Relaxed structures: Sc2In3

Films of Sc2In3 with (100) faces were cut to different thicknesses. Each has the bulk's composition, and bare surfaces. Indices refer to the conventional cell of the ordered crystal (P4/m). On the cubic axes of the simpler crystal in which Sc and In aren't told apart, (100) is of the type {310}. The in-plane lattice was held at the bulk's, and all atoms relaxed.

Sc2In3 (P4/m), relaxed in r2SCAN+D3(BJ):
{"group": "P4/m", "cell": {"a": 7.111, "c": 4.378}, "sites": [["In", "1a", 0, 0, 0], ["In", "1d", 0.5, 0.5, 0.5], ["In", "4k", 0.1036, 0.6846, 0.5], ["Sc", "4j", 0.1968, 0.3763, 0]]}

The (100) surface of Sc2In3 (P4/m), 3.5 Å film, relaxed in r2SCAN:
5
Lattice="7.1605 0 0 0 4.4063 0 0 0 15.625" pbc="T T F"
In 6.466 2.203 6.472
Sc 1.529 0 7.38
In 3.58 2.203 7.812
Sc 5.631 0 8.245
In 0.695 2.203 9.153

The (100) surface of Sc2In3 (P4/m), 3.5 Å film, relaxed in PBEsol:
5
Lattice="7.0928 0 0 0 4.3548 0 0 0 15.625" pbc="T T F"
In 6.403 2.177 6.472
Sc 1.499 0 7.367
In 3.546 2.177 7.812
Sc 5.594 0 8.258
In 0.69 2.177 9.153

The (100) surface of Sc2In3 (P4/m), 3.5 Å film, relaxed in r2SCAN+D3(BJ):
5
Lattice="7.1114 0 0 0 4.3777 0 0 0 15.625" pbc="T T F"
In 6.407 2.189 6.47
Sc 1.516 0 7.356
In 3.556 2.189 7.812
Sc 5.595 0 8.269
In 0.704 2.189 9.155

The (100) surface of Sc2In3 (P4/m), 10.6 Å film, relaxed in r2SCAN+D3(BJ):
15
Lattice="7.1114 0 0 0 4.3777 0 0 0 22.7177" pbc="T T F"
In 6.567 2.189 6.483
Sc 1.579 0 6.939
In 3.623 2.189 7.744
Sc 5.724 0 8.557
In 0.773 2.189 9.147
Sc 2.703 0 9.984
In 4.88 2.189 10.576
In 0 0 11.359
In 2.232 2.189 12.142
Sc 4.409 0 12.734
In 6.338 2.189 13.571
Sc 1.388 0 14.16
In 3.488 2.189 14.974
Sc 5.533 0 15.779
In 0.544 2.189 16.235

The (100) surface of Sc2In3 (P4/m), 17.7 Å film, relaxed in r2SCAN:
25
Lattice="7.1605 0 0 0 4.4063 0 0 0 29.8105" pbc="T T F"
In 6.63 2.203 6.426
Sc 1.586 0 6.933
In 3.667 2.203 7.733
Sc 5.758 0 8.466
In 0.783 2.203 9.1
Sc 2.727 0 9.976
In 4.944 2.203 10.539
In 7.123 0 11.262
In 2.293 2.203 12.07
Sc 4.472 0 12.774
In 6.42 2.203 13.592
Sc 1.382 0 13.964
In 3.58 2.203 14.905
Sc 5.778 0 15.847
In 0.74 2.203 16.218
Sc 2.688 0 17.037
In 4.867 2.203 17.74
In 0.037 0 18.549
In 2.216 2.203 19.272
Sc 4.433 0 19.835
In 6.378 2.203 20.711
Sc 1.402 0 21.345
In 3.494 2.203 22.077
Sc 5.574 0 22.878
In 0.53 2.203 23.384

The (100) surface of Sc2In3 (P4/m), 17.7 Å film, relaxed in PBEsol:
25
Lattice="7.0928 0 0 0 4.3548 0 0 0 29.8105" pbc="T T F"
In 6.555 2.177 6.498
Sc 1.575 0 7.021
In 3.637 2.177 7.803
Sc 5.709 0 8.534
In 0.777 2.177 9.159
Sc 2.71 0 10.015
In 4.905 2.177 10.588
In 7.066 0 11.309
In 2.26 2.177 12.095
Sc 4.42 0 12.787
In 6.364 2.177 13.596
Sc 1.382 0 13.994
In 3.546 2.177 14.905
Sc 5.711 0 15.817
In 0.729 2.177 16.215
Sc 2.673 0 17.023
In 4.833 2.177 17.716
In 0.027 0 18.501
In 2.188 2.177 19.222
Sc 4.383 0 19.796
In 6.316 2.177 20.651
Sc 1.384 0 21.276
In 3.456 2.177 22.008
Sc 5.518 0 22.79
In 0.538 2.177 23.313

The (100) surface of Sc2In3 (P4/m), 17.7 Å film, relaxed in r2SCAN+D3(BJ):
25
Lattice="7.1114 0 0 0 4.3777 0 0 0 29.8105" pbc="T T F"
In 6.585 2.189 6.454
Sc 1.59 0 6.959
In 3.649 2.189 7.768
Sc 5.725 0 8.503
In 0.779 2.189 9.129
Sc 2.714 0 9.999
In 4.916 2.189 10.568
In 7.079 0 11.287
In 2.273 2.189 12.086
Sc 4.439 0 12.786
In 6.379 2.189 13.594
Sc 1.377 0 13.977
In 3.556 2.189 14.905
Sc 5.734 0 15.833
In 0.732 2.189 16.216
Sc 2.673 0 17.025
In 4.839 2.189 17.725
In 0.032 0 18.524
In 2.196 2.189 19.242
Sc 4.397 0 19.811
In 6.332 2.189 20.681
Sc 1.387 0 21.307
In 3.462 2.189 22.043
Sc 5.521 0 22.851
In 0.526 2.189 23.356
